Relaxed structures from a DFT study of interstitial O in a stack of amorphous Al2O3 between Mo(110) electrodes

They can include metastable forms and reference structures, such as a clean host or a free molecule. Learned potentials proposed many of the starting structures, and made any amorphous part.

A periodic cell (Al66Mo80O100), relaxed in r2SCAN:
246
Lattice="10.3305 0 0 -0.961 10.8722 0 0.2817 -0.5914 27.2371" pbc="T T T"
Mo 3.21 8.096 0.028
Mo 8.344 9.49 0.019
Mo 8.967 1.394 0.105
Mo 3.685 2.784 0.078
Mo 8.771 4.155 0.059
Mo 6.126 4.947 0.102
Mo 0.852 6.102 0.055
Mo 8.57 6.813 0.076
Mo 0.567 8.897 0.062
Mo 5.586 10.546 0.065
Mo 2.523 1.78 2.137
Mo 7.063 8.604 2.146
Mo 1.806 9.946 2.147
Mo 7.821 0.467 2.229
Mo 5.143 1.131 2.182
Mo -0.085 2.458 2.2
Mo 7.55 3.142 2.218
Mo 4.912 3.851 2.173
Mo 2.298 4.496 2.188
Mo -0.318 5.136 2.206
Mo 7.326 5.914 2.216
Mo 4.671 6.559 2.212
Mo 2.042 7.178 2.203
Mo -0.599 7.894 2.227
Mo 4.428 9.28 2.169
Mo -0.83 10.616 2.237
Mo 3.955 0.102 4.397
Mo 1.332 0.742 4.431
Mo 8.998 1.442 4.443
Mo 6.355 2.145 4.422
Mo 3.709 2.801 4.424
Mo 1.09 3.45 4.395
Mo 8.768 4.165 4.428
Mo 6.114 4.843 4.431
Mo 3.481 5.511 4.421
Mo 0.843 6.19 4.418
Mo 8.512 6.891 4.393
Mo 5.866 7.582 4.426
Mo 3.23 8.259 4.421
Mo 0.609 8.912 4.44
Mo 8.274 9.61 4.445
Mo 5.636 10.29 4.415
Mo 5.177 1.094 6.642
Mo -0.106 2.473 6.648
Mo 2.29 4.528 6.644
Mo -0.336 5.153 6.58
Mo 7.301 5.856 6.619
Mo 4.684 6.593 6.624
Mo -0.59 7.903 6.641
Mo 7.056 8.621 6.643
Mo -0.842 10.634 6.643
Mo 7.81 0.448 6.676
Mo 2.526 1.802 6.676
Mo 7.594 3.168 6.662
Mo 4.933 3.827 6.696
Mo 2.029 7.215 6.661
Mo 4.416 9.276 6.651
Mo 1.793 9.926 6.675
Mo 8.552 6.831 8.642
Mo 5.817 7.549 8.749
Mo 3.923 0.077 8.825
Mo 9.176 1.439 8.807
Mo 3.749 2.753 8.82
Mo 3.396 5.445 8.751
Mo 0.546 8.96 8.795
Mo 1.383 0.7 8.907
Mo 6.3 2.079 8.932
Mo 0.995 3.595 8.876
Mo 8.813 4.213 8.854
Mo 6.003 4.921 8.884
Mo 0.724 6.255 8.929
Mo 3.223 8.124 8.855
Mo 5.666 10.367 8.927
Mo 8.271 9.59 8.968
O 7.206 3.692 9.979
O 2.72 4.032 10.231
O 9.817 3.035 10.284
O 1.331 7.667 10.419
O 4.368 7.749 10.757
O 3.982 -0.223 11.026
O 1.183 1.003 11.016
Al 8.283 7.746 11.039
Al 7.823 0.539 11.06
Al 4.979 1.402 11.149
Al 9.469 10.433 11.146
O 5.526 4.964 11.191
Al 4.442 9.509 11.176
Al 6.934 3.981 11.736
Al 5.321 6.592 11.656
O 3.456 1.976 11.902
O 7.973 2.206 11.907
Al 2.598 3.465 11.893
Al 2.537 0.355 11.985
O 8.539 4.723 12.133
O 6.933 7.239 12.056
Al 0.797 8.017 12.088
Al 9.575 3.21 12.175
O 0.489 9.728 12.166
O 9.074 -0.093 12.306
O 9.509 7.324 12.377
O 0.961 3.661 12.544
O 5.866 1.048 12.743
O 4.031 9.428 12.947
O 6.278 3.526 13.371
O 3.257 4.175 13.392
Al 8.967 5.895 13.358
O 4.879 6.907 13.369
O 1.84 7.604 13.518
Al 7.382 2.102 13.623
O 2.976 0.248 13.752
Al 4.782 0.177 13.824
Al 6.592 7.393 13.818
Al 3.583 8.013 13.84
O 9.026 2.912 13.999
Al 7.902 10.378 14.005
Al 1.579 4.339 14.19
O 6.997 8.96 14.235
Al 4.76 3.735 14.27
O 0.122 5.59 14.26
O 7.615 6.118 14.504
O 7.73 0.728 14.71
O 10.408 -0.244 14.913
Al 1.153 6.814 15.04
Al 1.863 -0.094 15.088
O 4.565 2.24 15.167
O 1.006 3.152 15.298
O 4.365 10.462 15.348
O 5.165 5.095 15.353
O 2.383 5.6 15.354
O 3.783 7.884 15.593
Al 9.546 3.301 15.689
O 1.658 9.367 15.862
Al 3.92 6.148 16.024
Al 6.892 -0.048 16.131
Al 6.812 5.368 16.118
O 7.882 3.862 16.242
O 2.047 1.17 16.29
Al 9.821 0.018 16.619
Al 3.713 1.666 16.573
Al 3.49 9.486 16.628
O 0.438 7.092 16.651
O 7.417 9.923 16.662
O 9.751 1.798 16.908
O 6.667 6.94 16.922
Al 1.334 2.724 17.096
O 6.761 1.291 17.3
O 0.192 4.182 17.261
Al 0.828 8.683 17.361
O 4.22 0.312 17.544
O 5.163 9.567 17.542
O -0.303 10.024 17.527
Al 6.967 3.012 17.635
Al 6.671 8.538 17.567
O 3.103 2.923 17.72
O 6.02 4.463 17.73
O 3.989 6.206 17.728
Al 0.388 5.758 17.915
O 2.579 8.704 18.085
Al 5.673 0.361 18.634
Al 9.484 1.968 18.72
O 8.233 3.21 18.929
Al 5.246 5.559 18.879
O 1.72 6.229 18.998
Al 3.217 7.229 18.963
O 9.293 0.264 19.052
O 0.305 8.451 19.147
O 0.789 2.374 19.174
O 9.533 5.971 19.198
O 7.269 8.513 19.241
O 5.518 2.185 19.276
Al 3.921 2.947 19.295
Al -0.595 9.991 19.35
Al 2.153 9.701 19.636
Al 8.367 4.809 19.723
O 4.852 7.181 19.76
O 1.826 -0.013 19.942
O 3.972 4.612 19.871
O 3.714 10.334 19.94
O 6.896 0.305 20.029
O 6.714 5.472 20.096
Al 7.318 10.089 20.248
Al 0.77 7.08 20.286
Al 1.537 1.617 20.607
Al 6.415 7.553 20.596
O 2.265 8.233 20.617
O 3.226 2.128 20.73
Al 6.533 1.904 20.883
O 8.925 9.824 20.993
O 9.062 4.604 21.39
Al 3.253 5.097 21.431
O 6.234 9.143 21.395
Al 4.722 10.098 21.367
O 8.155 2.049 21.45
O 5.693 3.356 21.636
O -0.368 7.494 21.623
O 1.919 6.175 21.678
Al 6.198 5.037 21.998
O 5.437 0.897 22.137
O 0.601 2.099 22.069
O 7.276 6.673 22.095
Al 4.218 2.49 22.247
Al 9.368 2.977 22.173
O 4.634 5.919 22.186
Al 9.001 6.173 22.199
Al 2.613 7.743 22.364
Al -0.575 9.146 22.399
O 3.881 8.987 22.492
O 2.973 3.804 22.581
O 1.458 -0.283 22.827
O 1.238 8.32 23.569
O 8.387 8.925 23.589
Al 0.794 1.195 23.801
O 9.201 3.545 23.838
O 6.167 4.787 23.826
O 8.964 6.201 23.935
Al 5.52 0.773 24.029
O 9.326 0.961 24.046
O 4.415 2.234 24.013
Al 4.771 6.031 24.021
O 5.756 10.267 23.985
O 3.321 7.178 24.094
Al 7.593 7.353 24.13
O 5.822 7.481 24.229
Al 4.562 8.859 24.202
Al 1.55 9.993 24.209
Al 7.492 10.313 24.243
Al 2.362 4.009 24.25
O 4.213 -0.483 24.545
O 1.164 5.36 24.457
O 6.75 1.988 24.712
O 1.454 2.61 24.754
Al 5.501 3.449 24.883
O 3.89 4.689 24.932
Al 9.751 4.902 24.924
Al 1.678 7.066 24.917
Al 8.5 2.344 24.986
O 1.441 0.1 25.186
O 7.802 7.421 25.955
O 7.59 10.128 25.993
O 4.585 8.825 26.053
Mo 1.329 2.82 27.041
Mo 4.293 -0.538 27.115
Mo 3.78 4.96 27.114
Mo 1.573 0.116 27.185
Mo 6.597 1.666 27.187
Mo 6.129 6.975 27.176

A periodic cell (Al66Mo80O100), relaxed in r2SCAN:
246
Lattice="10.3305 0 0 -0.961 10.8722 0 0.2817 -0.5914 27.2371" pbc="T T T"
Mo 8.543 6.812 0.043
Mo 3.174 8.067 0.014
Mo 1.339 0.626 0.051
Mo 8.96 1.339 0.127
Mo 3.634 2.762 0.073
Mo 8.646 4.23 0.102
Mo 6.11 4.927 0.11
Mo 0.831 6.1 0.058
Mo 5.627 10.563 0.059
Mo 7.037 8.595 2.148
Mo 5.114 1.112 2.19
Mo 2.514 1.766 2.157
Mo -0.119 2.461 2.222
Mo 7.53 3.121 2.217
Mo 4.883 3.845 2.177
Mo 2.268 4.47 2.184
Mo -0.36 5.123 2.184
Mo 7.28 5.929 2.234
Mo 4.631 6.55 2.21
Mo 2.001 7.168 2.185
Mo -0.63 7.886 2.203
Mo 4.394 9.27 2.175
Mo 1.798 9.905 2.154
Mo -0.845 10.598 2.209
Mo 7.783 0.438 2.26
Mo 3.93 0.09 4.41
Mo 1.312 0.734 4.436
Mo 6.32 2.14 4.433
Mo 3.685 2.797 4.426
Mo 1.065 3.446 4.398
Mo 8.735 4.159 4.433
Mo 6.084 4.841 4.433
Mo 3.452 5.507 4.42
Mo 0.814 6.186 4.413
Mo 8.487 6.885 4.39
Mo 5.834 7.581 4.435
Mo 3.209 8.245 4.42
Mo 0.583 8.903 4.425
Mo 8.254 9.597 4.445
Mo 5.613 10.286 4.418
Mo 8.98 1.431 4.454
Mo 5.156 1.087 6.645
Mo 2.263 4.524 6.646
Mo -0.36 5.15 6.578
Mo 7.273 5.852 6.623
Mo 4.659 6.586 6.628
Mo -0.61 7.895 6.645
Mo 7.036 8.613 6.644
Mo -0.864 10.622 6.646
Mo 7.787 0.438 6.682
Mo 2.499 1.794 6.681
Mo -0.13 2.468 6.654
Mo 7.568 3.164 6.662
Mo 4.907 3.818 6.703
Mo 2 7.212 6.659
Mo 4.387 9.266 6.659
Mo 1.772 9.917 6.677
Mo 8.532 6.825 8.645
Mo 3.906 0.073 8.826
Mo 9.162 1.437 8.81
Mo 3.737 2.752 8.823
Mo 3.377 5.445 8.751
Mo 5.796 7.545 8.757
Mo 0.525 8.954 8.802
Mo 1.37 0.696 8.911
Mo 6.285 2.082 8.936
Mo 0.978 3.597 8.88
Mo 8.797 4.208 8.856
Mo 5.986 4.916 8.89
Mo 0.703 6.249 8.934
Mo 3.208 8.117 8.865
Mo 5.654 10.364 8.93
Mo 8.256 9.585 8.973
O 7.193 3.69 9.989
O 2.71 4.029 10.233
O 9.807 3.038 10.29
O 1.316 7.66 10.425
O 4.358 7.755 10.771
O 3.979 -0.227 11.029
O 1.179 1.004 11.025
Al 8.284 7.736 11.042
Al 7.819 0.534 11.061
Al 4.98 1.397 11.149
Al 9.471 10.428 11.145
O 5.516 4.957 11.214
Al 4.441 9.514 11.187
Al 6.929 3.978 11.746
Al 5.317 6.591 11.656
O 3.46 1.974 11.906
O 7.981 2.199 11.913
Al 2.599 3.463 11.896
Al 2.539 0.353 11.987
O 6.931 7.24 12.066
Al 0.789 8.015 12.093
Al 9.574 3.212 12.179
O 8.53 4.724 12.153
O 0.489 9.727 12.173
O 9.071 -0.114 12.306
O 9.5 7.325 12.395
O 0.961 3.666 12.547
O 5.877 1.051 12.745
O 4.037 9.445 12.959
O 6.29 3.521 13.386
O 3.258 4.167 13.404
Al 8.954 5.897 13.38
O 4.873 6.911 13.37
O 1.838 7.609 13.523
Al 7.392 2.09 13.629
Al 4.792 0.209 13.848
O 2.985 0.25 13.752
Al 6.583 7.395 13.819
Al 3.583 8.025 13.838
O 9.031 2.904 14.006
Al 7.913 10.359 14
Al 1.575 4.335 14.192
Al 4.768 3.728 14.274
O 0.116 5.588 14.269
O 6.993 8.953 14.276
O 7.605 6.134 14.542
O 7.75 0.708 14.714
O 10.43 -0.278 14.909
Al 1.148 6.817 15.037
Al 1.884 -0.091 15.085
O 4.586 2.202 15.141
O 1.015 3.136 15.294
O 5.163 5.097 15.36
O 2.372 5.598 15.362
O 4.385 10.455 15.36
O 3.789 7.883 15.589
Al 9.55 3.285 15.696
O 1.671 9.38 15.876
Al 3.909 6.147 16.021
Al 6.926 -0.089 16.133
Al 6.811 5.348 16.149
O 2.07 1.17 16.294
O 7.883 3.846 16.259
Al 9.856 -0.008 16.604
Al 3.744 1.649 16.569
O 0.438 7.118 16.644
Al 3.51 9.477 16.633
O 7.457 9.898 16.706
O 9.73 1.764 16.88
Al 1.378 2.741 17.09
O 6.69 6.878 17.082
O 0.197 4.184 17.237
O 6.798 1.253 17.302
Al 0.839 8.701 17.374
O 5.193 9.545 17.55
O 4.247 0.306 17.559
Al 6.709 8.528 17.638
O -0.279 10.057 17.581
O 3.163 2.947 17.679
Al 6.962 2.976 17.661
O 5.992 4.417 17.717
O 4.007 6.235 17.722
Al 0.392 5.767 17.887
O 2.599 8.704 18.084
Al 5.721 0.342 18.635
Al 9.516 1.964 18.668
Al 5.314 5.619 18.831
O 8.27 3.195 18.922
O 0.857 2.371 19.033
O 1.722 6.225 18.977
Al 3.234 7.227 18.981
O 9.518 5.992 19.14
O 9.37 0.307 19.183
O 5.576 2.199 19.241
Al 4.002 3.017 19.245
O 0.334 8.46 19.165
O 7.335 8.575 19.309
Al -0.554 9.987 19.429
Al 2.206 9.699 19.627
Al 8.371 4.82 19.667
O 4.914 7.228 19.738
O 3.995 4.672 19.838
O 3.764 10.329 19.942
O 1.885 -0.023 20.017
O 6.938 0.322 20.05
O 6.724 5.417 20.067
Al 0.789 7.073 20.282
Al 7.395 10.149 20.356
Al 1.596 1.663 20.473
Al 6.43 7.627 20.626
O 2.324 8.209 20.581
O 3.263 2.175 20.654
Al 6.521 1.915 20.877
O 9.032 9.862 21.13
O 9.098 4.648 21.327
Al 3.243 5.091 21.404
Al 4.739 10.109 21.397
O 8.106 2.11 21.502
O 6.28 9.197 21.46
O 5.658 3.359 21.605
O -0.37 7.493 21.594
O 1.912 6.174 21.654
O 0.576 2.101 21.907
Al 6.168 5.039 21.945
O 7.246 6.672 22.043
O 5.411 0.903 22.137
Al 9.362 3.055 22.084
Al 8.969 6.206 22.144
Al 4.214 2.48 22.229
O 4.611 5.919 22.163
Al 2.615 7.756 22.351
O 2.96 3.785 22.542
O 3.895 8.979 22.486
Al -0.479 9.088 22.559
O 1.345 -0.281 23.384
O 1.195 8.32 23.481
Al 0.673 1.326 23.579
O 8.366 8.87 23.598
O 9.261 3.561 23.786
O 6.158 4.778 23.789
O 9.252 0.936 23.874
O 8.934 6.205 23.882
O 4.419 2.24 24.003
Al 4.752 6.024 23.99
O 5.718 10.263 23.969
Al 5.47 0.75 24.052
O 3.291 7.173 24.074
Al 7.558 7.334 24.14
Al 2.379 3.939 24.23
O 5.797 7.471 24.17
Al 4.54 8.845 24.213
Al 7.459 10.277 24.168
O 1.165 5.296 24.403
O 1.558 2.442 24.608
O 3.243 10.334 24.603
O 6.741 1.967 24.733
Al 1.478 9.85 24.682
Al 8.473 2.315 24.791
Al 5.485 3.46 24.88
O 3.882 4.68 24.906
Al 9.748 4.969 24.88
Al 1.638 7.027 24.86
O 7.76 7.417 25.947
O 7.569 10.155 25.918
O 9.753 2.275 26.039
O 4.665 8.737 26.081
Mo 1.319 2.705 27.041
Mo 4.291 -0.56 27.11
Mo 3.749 4.928 27.101
Mo 0.868 8.338 27.136
Mo 6.555 1.642 27.211
Mo 6.096 7.028 27.211
Mo 8.609 8.945 27.221

A periodic cell (Al66Mo80O100), relaxed in r2SCAN:
246
Lattice="10.3305 0 0 -0.961 10.8722 0 0.2817 -0.5914 27.2371" pbc="T T T"
Mo 1.292 0.673 0.011
Mo 8.745 4.151 0.031
Mo 3.199 8.04 0.012
Mo 9.01 1.397 0.067
Mo 3.693 2.683 0.056
Mo 6.095 4.917 0.108
Mo 0.823 6.115 0.057
Mo 8.575 6.825 0.061
Mo 5.648 10.53 0.09
Mo 7.058 8.598 2.149
Mo 1.816 9.915 2.139
Mo 7.833 0.468 2.23
Mo 5.154 1.117 2.186
Mo 2.539 1.761 2.192
Mo -0.087 2.471 2.205
Mo 7.557 3.137 2.213
Mo 4.929 3.85 2.2
Mo 2.305 4.473 2.171
Mo -0.339 5.15 2.215
Mo 7.325 5.916 2.205
Mo 4.662 6.553 2.221
Mo 2.025 7.174 2.188
Mo -0.603 7.886 2.209
Mo 4.429 9.263 2.197
Mo -0.832 10.597 2.244
Mo 3.96 0.093 4.41
Mo 1.334 0.736 4.445
Mo 6.361 2.136 4.431
Mo 3.716 2.8 4.441
Mo 1.087 3.447 4.399
Mo 8.762 4.166 4.43
Mo 6.114 4.838 4.428
Mo 3.47 5.515 4.426
Mo 0.841 6.184 4.418
Mo 8.505 6.896 4.391
Mo 5.873 7.576 4.432
Mo 3.227 8.254 4.425
Mo 0.614 8.898 4.436
Mo 8.277 9.612 4.448
Mo 5.637 10.284 4.421
Mo 8.991 1.445 4.453
Mo 5.182 1.092 6.647
Mo -0.34 5.155 6.58
Mo 7.302 5.857 6.628
Mo 4.681 6.587 6.627
Mo -0.587 7.901 6.642
Mo -0.844 10.624 6.646
Mo 7.812 0.447 6.684
Mo 2.524 1.797 6.685
Mo -0.107 2.472 6.654
Mo 7.587 3.168 6.668
Mo 4.933 3.826 6.699
Mo 2.287 4.527 6.655
Mo 2.027 7.213 6.671
Mo 7.056 8.616 6.65
Mo 4.414 9.272 6.658
Mo 1.792 9.924 6.682
Mo 8.552 6.823 8.65
Mo 3.922 0.074 8.829
Mo 9.18 1.439 8.815
Mo 3.753 2.752 8.827
Mo 3.4 5.445 8.758
Mo 5.82 7.552 8.757
Mo 0.54 8.957 8.804
Mo 1.381 0.704 8.913
Mo 6.302 2.085 8.936
Mo 0.996 3.595 8.881
Mo 8.815 4.215 8.865
Mo 6.005 4.921 8.892
Mo 0.721 6.254 8.936
Mo 3.231 8.124 8.858
Mo 5.666 10.368 8.936
Mo 8.272 9.592 8.969
O 7.207 3.693 9.992
O 2.718 4.027 10.238
O 9.817 3.04 10.295
O 1.313 7.657 10.428
O 4.347 7.758 10.775
O 3.981 -0.221 11.025
O 1.186 1.006 11.025
Al 8.274 7.743 11.042
Al 7.821 0.539 11.066
Al 9.473 10.434 11.146
Al 4.98 1.402 11.151
O 5.521 4.965 11.205
Al 4.442 9.518 11.194
Al 6.93 3.983 11.747
Al 5.309 6.596 11.657
O 3.462 1.975 11.915
O 7.981 2.204 11.915
Al 2.595 3.462 11.901
Al 2.541 0.352 11.99
O 6.922 7.246 12.067
Al 0.783 8.015 12.094
Al 9.572 3.217 12.184
O 8.528 4.729 12.156
O 0.488 9.728 12.17
O 9.072 -0.11 12.307
O 9.491 7.331 12.394
O 0.958 3.669 12.55
O 5.877 1.056 12.744
O 4.031 9.457 12.961
O 6.282 3.525 13.383
O 3.251 4.169 13.407
Al 8.947 5.904 13.383
O 4.864 6.915 13.371
O 1.833 7.61 13.521
Al 7.387 2.094 13.63
O 2.974 0.249 13.755
Al 6.573 7.399 13.82
Al 3.576 8.037 13.836
Al 4.783 0.235 13.859
O 9.024 2.91 14.008
Al 7.903 10.362 14.001
Al 1.565 4.34 14.197
Al 4.76 3.725 14.27
O 0.109 5.596 14.269
O 6.985 8.955 14.274
O 7.593 6.137 14.543
O 7.74 0.71 14.713
O 10.415 -0.277 14.912
Al 1.141 6.827 15.04
Al 1.868 -0.095 15.085
O 4.574 2.182 15.118
O 1.004 3.137 15.296
O 5.152 5.09 15.362
O 2.36 5.601 15.363
O 4.377 10.449 15.357
O 3.776 7.884 15.586
Al 9.538 3.288 15.701
O 1.649 9.369 15.868
Al 3.897 6.148 16.016
Al 6.915 -0.089 16.132
Al 6.798 5.347 16.149
O 2.053 1.167 16.291
O 7.866 3.846 16.257
Al 9.84 -0.007 16.608
Al 3.727 1.648 16.558
O 0.424 7.114 16.648
Al 3.494 9.475 16.629
O 7.441 9.896 16.707
O 9.707 1.765 16.883
Al 1.361 2.737 17.094
O 6.669 6.874 17.088
O 0.178 4.188 17.232
O 6.782 1.254 17.298
Al 0.819 8.699 17.375
O 4.231 0.305 17.544
Al 6.693 8.528 17.643
O 5.176 9.542 17.55
O -0.296 10.055 17.584
O 3.156 2.952 17.663
Al 6.951 2.976 17.661
O 5.979 4.415 17.725
O 3.99 6.243 17.714
Al 0.39 5.764 17.89
O 2.576 8.707 18.08
Al 5.697 0.329 18.626
Al 9.494 1.963 18.677
Al 5.304 5.639 18.816
O 8.256 3.21 18.922
O 0.846 2.367 19.006
O 1.717 6.225 18.983
Al 3.218 7.236 18.975
O 9.35 0.302 19.188
O 5.561 2.188 19.238
Al 3.995 3.022 19.229
O 9.534 5.987 19.163
O 0.315 8.458 19.171
O 7.332 8.564 19.309
Al -0.578 9.983 19.433
Al 2.173 9.693 19.629
Al 8.357 4.836 19.673
O 4.89 7.24 19.733
O 4.002 4.676 19.825
O 3.729 10.327 19.934
O 1.859 -0.022 20.015
O 6.904 0.283 20.035
O 6.721 5.492 20.058
Al 0.757 7.061 20.287
Al 7.375 10.136 20.363
Al 1.574 1.667 20.455
O 3.245 2.18 20.634
Al 6.43 7.59 20.622
O 2.3 8.21 20.584
Al 6.499 1.89 20.865
O 9.016 9.851 21.139
O 9.046 4.625 21.337
Al 3.243 5.116 21.375
Al 4.728 10.092 21.371
O 8.1 2.03 21.451
O 6.266 9.169 21.456
O 5.67 3.362 21.595
O -0.4 7.468 21.614
O 1.901 6.177 21.654
O 0.511 2.07 21.856
Al 6.157 5.044 21.975
O 5.402 0.895 22.117
Al 9.293 3.018 22.085
O 7.238 6.655 22.088
Al 4.198 2.494 22.202
O 4.602 5.935 22.163
Al 8.961 6.17 22.194
Al 2.605 7.76 22.344
O 2.957 3.809 22.501
O 3.887 8.982 22.487
Al -0.503 9.08 22.57
O 1.317 -0.259 23.415
Al 0.616 1.347 23.547
O 1.179 8.339 23.457
O 8.35 8.879 23.631
O 9.114 3.537 23.762
O 6.104 4.771 23.808
O 8.916 6.174 23.933
Al 5.448 0.753 24.023
O 9.238 0.968 23.988
O 4.368 2.23 23.963
Al 4.716 6.021 24.005
O 5.714 10.267 23.99
O 3.267 7.182 24.077
Al 2.302 4.002 24.153
Al 7.547 7.324 24.153
O 5.78 7.458 24.204
Al 4.534 8.852 24.215
Al 7.452 10.294 24.217
O 1.272 2.659 24.447
O 1.116 5.356 24.405
O 4.192 -0.531 24.605
O 6.676 1.974 24.735
Al 1.481 9.839 24.65
Al 8.431 2.351 24.945
Al 5.425 3.44 24.861
O 3.818 4.662 24.906
Al 9.725 4.854 24.886
Al 1.605 7.054 24.858
O 7.768 7.419 25.968
O 7.572 10.16 25.975
O 2.493 1.425 26.134
O 4.658 8.748 26.083
Mo 3.763 4.928 27.118
Mo 0.889 8.393 27.139
Mo 6.566 1.68 27.175
Mo 1.28 2.833 27.161
Mo 6.102 7.018 27.217
Mo 8.652 8.931 27.223
Mo 3.444 10.262 27.182
